Relaxed structures: Im-3m Li(100) on I-4 Ti3Ge(110)

3 cells of Li(100) on 1 of Ti3Ge(110), with [01-1] along [001]; the film is strained by +4.4% and −2.3% in the plane and −1.0% along its normal. The learned potential PET-MAD placed the film on the substrate, for up to three pairs of terminations. DFT then relaxed up to 6 Å on each side of the interface, with the rest of the substrate held and the rest of the film rigid, and the same atoms of each slab alone.

The interface (Ge8Li21Ti24), relaxed in r2SCAN+rVV10:
53
Lattice="5.1291 0 0 2.5646 7.2015 0 0 0 38.4" pbc="T T F"
Ti 5.198 3.872 7.111
Ti 3.899 1.282 7.171
Ge 1.364 1.716 7.238
Ti 3.828 6.363 7.611
Ge 6.377 5.995 7.853
Ti 2.806 3.744 8.428
Ti 2.591 0.738 9.52
Ti 4.931 2.244 9.576
Ti 4.948 4.976 9.927
Ti 2.606 6.478 10.032
Ti 2.757 3.429 11.163
Ge 1.157 1.248 11.604
Ti 3.752 0.836 12.136
Ge 6.534 5.435 12.138
Ti 3.942 5.962 12.54
Ti 5.091 3.366 12.661
Ti 2.527 3.835 14.09
Ti 1.377 1.24 14.211
Ge 3.969 1.766 14.613
Ti 6.317 6.366 14.615
Ge 3.726 5.968 15.142
Ti 5.315 3.772 15.576
Ti 5.184 0.706 16.757
Ti 2.379 2.247 16.823
Ti 2.349 4.963 17.12
Ti 5.175 6.55 17.208
Ti 5.357 3.439 18.287
Ge 3.78 1.257 18.862
Ti 1.229 0.873 19.309
Ge 3.942 5.461 19.313
Ti 2.529 3.381 19.649
Ti 6.484 5.944 19.598
Li 5.269 3.702 21.178
Li 3.678 1.173 21.382
Li 3.485 6.069 21.661
Li 1.001 1.401 22.694
Li 2.821 3.693 22.865
Li 6 6.028 22.911
Li 3.352 1.29 24.488
Li 5.507 3.7 24.506
Li 3.273 6.2 24.6
Li 0.605 1.333 26.212
Li 3.169 3.733 26.212
Li 5.734 6.134 26.212
Li 3.167 1.334 27.88
Li 5.732 3.735 27.88
Li 3.167 6.135 27.88
Li 0.601 1.339 29.529
Li 3.166 3.739 29.529
Li 5.73 6.14 29.529
Li 3.162 1.339 31.359
Li 5.726 3.74 31.359
Li 3.162 6.141 31.359

The strained slab of Im-3m Li(100) alone (Li21), relaxed in r2SCAN+rVV10:
21
Lattice="5.1291 0 0 2.5646 7.2015 0 0 0 24" pbc="T T F"
Li 3.171 1.339 6.852
Li 5.736 3.74 6.852
Li 3.171 6.14 6.852
Li 0.61 1.339 8.682
Li 3.175 3.739 8.682
Li 5.739 6.14 8.682
Li 3.177 1.335 10.332
Li 5.741 3.736 10.332
Li 3.177 6.136 10.332
Li 0.614 1.333 12.001
Li 3.179 3.734 12.001
Li 5.743 6.134 12.001
Li 3.177 1.334 13.668
Li 5.741 3.735 13.668
Li 3.177 6.135 13.668
Li 0.611 1.339 15.318
Li 3.175 3.74 15.318
Li 5.74 6.14 15.318
Li 3.171 1.34 17.148
Li 5.736 3.74 17.148
Li 3.171 6.141 17.148
